Relaxed point defects in ScMn4N5 (C2/m)

Each is one defect in a periodic cell, named by the atoms that it adds and removes. Nearby atoms may have rearranged, and its site needn't be the most stable one. Unless it was free, the lattice is the bulk crystal's, which may come from another functional.

One N vacancy (Mn32N39Sc8, net moment 0.1 μB), relaxed in r2SCAN:
79
Lattice="-3.6503 6.0672 6.3935 7.3006 0 -12.7869 -9.9614 0 0.0427" pbc="T T T"
Sc -2.659 0 -12.721
N 0.92 0 -12.042
Mn 4.615 0 -11.486
N 3.312 1.476 -10.818
N -1.795 0 -10.739
Mn 1.864 0 -10.178
Mn -3.1 1.539 -10.151
N 0.495 1.515 -9.569
N 5.475 2.957 -9.59
Mn -0.874 0 -8.96
Mn 4.089 1.539 -8.987
Mn -0.87 3.046 -8.977
N 2.784 0 -8.399
N -2.323 1.476 -8.32
N 2.678 3.076 -8.337
Mn -3.626 0 -7.651
Mn 1.345 1.529 -7.705
Mn -3.632 3.019 -7.685
Mn 1.337 4.563 -7.713
N 0.07 0 -7.095
N -4.923 1.5 -7.104
N 0.056 3.06 -7.079
N -4.92 4.552 -7.058
Sc 3.648 0 -6.417
Sc -1.319 1.52 -6.376
Sc 3.65 3.034 -6.393
Sc -1.342 4.547 -6.368
N -2.739 0 -5.657
N 2.259 1.515 -5.686
N -2.716 3.007 -5.665
N 2.262 4.567 -5.64
Mn 0.972 0 -5.062
Mn 0.971 3.048 -5.059
Mn -3.998 1.504 -5.031
Mn -4.005 4.538 -5.039
N -5.312 0 -4.421
N -0.375 1.512 -4.418
N -5.338 2.991 -4.407
N -0.338 4.592 -4.425
Mn -1.787 0 -3.77
Mn -6.772 1.511 -3.761
Mn -1.791 3.022 -3.767
Mn -6.75 4.528 -3.757
N 1.825 0 -3.197
N -3.156 1.497 -3.175
N 1.825 3.11 -3.197
N -3.156 4.552 -3.175
Mn -4.524 0 -2.581
Mn 0.461 1.511 -2.59
Mn -4.521 3.022 -2.584
Mn 0.439 4.528 -2.593
N -0.999 0 -1.93
N -5.936 1.512 -1.933
N -0.973 2.991 -1.944
N -5.973 4.592 -1.926
Mn -7.283 0 -1.289
Mn -2.313 1.504 -1.319
Mn -7.282 3.048 -1.291
Mn -2.306 4.538 -1.312
N -3.572 0 -0.693
N -8.57 1.515 -0.665
N -3.595 3.007 -0.686
N -8.573 4.567 -0.711
Sc -4.992 1.52 0.025
Sc 0 3.034 0
Sc -4.969 4.547 0.018
N -6.367 3.06 0.729
N -1.391 4.552 0.707
N -1.388 1.5 0.753
Mn -2.679 3.019 1.334
Mn -7.656 1.529 1.354
Mn -7.648 4.563 1.362
N -8.989 3.076 1.986
N -4.025 4.555 1.976
Mn -5.441 3.046 2.627
Mn -10.423 4.556 2.633
N -6.806 4.57 3.218
Mn -3.189 4.556 3.804
N -9.586 4.555 4.461
